Relaxed structures: Pm-3m TiRu(110) on Fm-3m ZrO2(111)

4 cells of TiRu(110) on 5 of ZrO2(111), with [001] along [1-21]; the film is strained by +3.6% and +1.6% in the plane and −2.0% along its normal. The learned potential PET-MAD placed the film on the substrate, for up to three pairs of terminations. DFT then relaxed up to 6 Å on each side of the interface, with the rest of the substrate held and the rest of the film rigid, and the same atoms of each slab alone.

The interface (70 O, 24 Ru, 24 Ti and 35 Zr atoms), relaxed in r2SCAN+rVV10:
153
Lattice="0 6.2226 0 -8.9815 -3.1113 0 0 0 44.8" pbc="T T F"
O -8.979 -1.037 6.563
O -5.386 -1.037 6.563
O -7.182 2.074 6.563
O -3.59 2.074 6.563
O -1.793 5.186 6.563
Zr -7.187 -0.008 7.358
Zr -3.594 -0.008 7.358
Zr -5.391 3.103 7.358
Zr -1.798 3.103 7.358
Zr -0.002 6.214 7.358
O -7.183 -2.076 8.098
O -8.979 1.035 8.098
O -5.387 1.035 8.098
O -1.794 1.035 8.098
O -3.591 4.146 8.098
O -7.184 -0.002 9.505
O -3.592 -0.002 9.505
O -5.388 3.109 9.505
O -1.796 3.109 9.505
O 0.001 6.22 9.505
Zr -7.19 -2.076 10.251
Zr -5.393 1.035 10.251
Zr -1.801 1.035 10.251
Zr -3.597 4.146 10.251
Zr -0.004 4.146 10.251
O -5.388 -1.039 10.98
O -7.184 2.072 10.98
O -3.592 2.072 10.98
O 0.001 2.073 10.98
O -1.796 5.184 10.98
O -7.185 -2.074 12.45
O -5.389 1.037 12.45
O -1.796 1.037 12.45
O -3.593 4.148 12.45
O 0 4.148 12.45
Zr -5.389 -1.037 13.183
Zr -7.185 2.074 13.183
Zr -3.593 2.074 13.183
Zr 0 2.074 13.183
Zr -1.796 5.186 13.183
O -7.185 0 13.916
O -3.593 0 13.916
O 0 0 13.916
O -5.389 3.111 13.916
O -1.796 3.111 13.916
O -5.389 -1.037 15.383
O -7.185 2.074 15.383
O -3.593 2.074 15.383
O 0 2.074 15.383
O -1.796 5.186 15.383
Zr -7.185 0 16.116
Zr -3.593 0 16.116
Zr 0 0 16.116
Zr -5.389 3.111 16.116
Zr -1.796 3.111 16.116
O -7.185 -2.074 16.85
O -5.389 1.037 16.85
O -1.796 1.037 16.85
O -3.593 4.148 16.85
O 0 4.148 16.85
O -7.185 0 18.316
O -3.593 0 18.316
O 0 0 18.316
O -5.389 3.111 18.316
O -1.796 3.111 18.316
Zr -7.185 -2.074 19.05
Zr -5.389 1.037 19.05
Zr -1.796 1.037 19.05
Zr -3.593 4.148 19.05
Zr 0 4.148 19.05
O -5.389 -1.037 19.783
O -7.185 2.074 19.783
O -3.593 2.074 19.783
O 0 2.074 19.783
O -1.796 5.186 19.783
O -1.788 1.031 21.225
O -3.604 4.139 21.223
O -7.183 -2.154 21.25
O -8.964 1.09 21.253
O -5.405 1.091 21.254
Zr -8.959 -0.989 21.987
Zr -5.412 -0.993 21.987
Zr -7.184 2.025 21.956
Zr -3.514 2.062 21.967
Zr -1.878 5.176 21.962
O -7.185 -0.086 22.63
O -3.625 0.018 22.632
O -1.767 3.138 22.633
O -0.07 0.044 22.767
O -5.314 3.155 22.781
O -7.187 1.965 24.122
O -3.348 1.983 24.242
O -2.019 5.111 24.238
O -5.327 -0.918 24.306
O -0.07 2.192 24.3
Zr -8.9 -3.076 24.801
Zr -5.479 3.153 24.818
Zr -3.613 0.048 25.016
Zr -1.778 3.171 25.007
Zr -7.185 0.052 25.257
O -7.195 -2.166 25.546
O -5.299 1.26 25.678
O -0.08 4.369 25.682
O -1.435 0.766 26.084
O -3.926 3.9 26.06
Ti -5.058 1.377 27.605
Ti -0.319 4.49 27.604
Ti -4.875 -1.596 27.701
Ti -0.496 1.518 27.702
Ru -2.776 0.098 27.759
Ru -7.165 3.193 27.77
Ru -2.599 3.209 27.755
Ru -7.177 -0.095 27.909
Ru -4.909 -0.041 29.84
Ru -0.445 -0.03 29.801
Ti -7.179 1.536 29.815
Ti -2.72 1.555 29.772
Ru -4.929 3.079 29.803
Ru -0.466 3.072 29.839
Ti -2.655 4.667 29.771
Ti -7.177 -1.639 29.854
Ti -4.915 -1.588 31.925
Ru -7.178 -0.032 31.945
Ru -2.678 -0.025 31.932
Ti -4.926 1.52 31.925
Ti -0.459 1.525 31.925
Ru -7.179 3.073 31.946
Ru -2.695 3.087 31.931
Ti -0.448 4.632 31.925
Ti -7.179 -1.59 34.043
Ru -4.931 -0.035 34.019
Ru -0.441 -0.035 34.019
Ti -7.179 1.521 34.043
Ti -2.688 1.521 34.043
Ru -4.931 3.077 34.019
Ru -0.441 3.077 34.019
Ti -2.688 4.632 34.043
Ti -4.933 -1.59 36.219
Ru -7.177 -0.035 36.153
Ru -2.686 -0.035 36.153
Ti -4.933 1.522 36.219
Ti -0.442 1.522 36.219
Ru -7.177 3.076 36.153
Ru -2.686 3.076 36.153
Ti -0.442 4.633 36.219
Ru -4.932 -0.036 38.122
Ru -0.442 -0.036 38.122
Ru -4.932 3.076 38.122
Ru -0.442 3.076 38.122
Ti -7.176 -1.591 38.27
Ti -7.176 1.52 38.27
Ti -2.686 1.52 38.27
Ti -2.686 4.631 38.27

The strained slab of Pm-3m TiRu(110) alone (24 Ru and 24 Ti atoms), relaxed in r2SCAN+rVV10:
48
Lattice="0 6.2226 0 -8.9815 -3.1113 0 0 0 24" pbc="T T F"
Ti -4.951 -1.543 6.734
Ti -4.95 1.567 6.735
Ti -0.459 1.568 6.733
Ti -0.458 4.678 6.733
Ru -7.166 0.008 6.854
Ru -2.674 0.008 6.854
Ru -7.166 3.119 6.854
Ru -2.671 3.119 6.854
Ti -7.185 -1.547 8.798
Ru -4.934 0.01 8.829
Ru -0.443 0.01 8.83
Ti -7.185 1.565 8.798
Ti -2.693 1.565 8.798
Ru -4.933 3.121 8.829
Ru -0.443 3.121 8.83
Ti -2.693 4.676 8.797
Ti -4.936 -1.546 10.942
Ti -4.936 1.566 10.942
Ti -0.446 1.565 10.942
Ti -0.446 4.676 10.942
Ru -7.179 0.01 10.954
Ru -2.689 0.01 10.954
Ru -7.179 3.121 10.954
Ru -2.689 3.121 10.954
Ru -4.935 0.01 13.032
Ru -0.444 0.011 13.032
Ru -4.935 3.122 13.032
Ru -0.444 3.122 13.032
Ti -7.182 -1.545 13.056
Ti -7.182 1.566 13.056
Ti -2.691 1.566 13.056
Ti -2.691 4.678 13.056
Ti -4.936 -1.544 15.232
Ru -7.18 0.01 15.166
Ru -2.69 0.01 15.166
Ti -4.936 1.567 15.232
Ti -0.446 1.567 15.232
Ru -7.18 3.122 15.166
Ru -2.69 3.122 15.166
Ti -0.446 4.678 15.232
Ru -4.935 0.01 17.134
Ru -0.445 0.01 17.134
Ru -4.935 3.121 17.134
Ru -0.445 3.121 17.134
Ti -7.18 -1.546 17.283
Ti -7.18 1.565 17.283
Ti -2.689 1.565 17.283
Ti -2.689 4.677 17.283
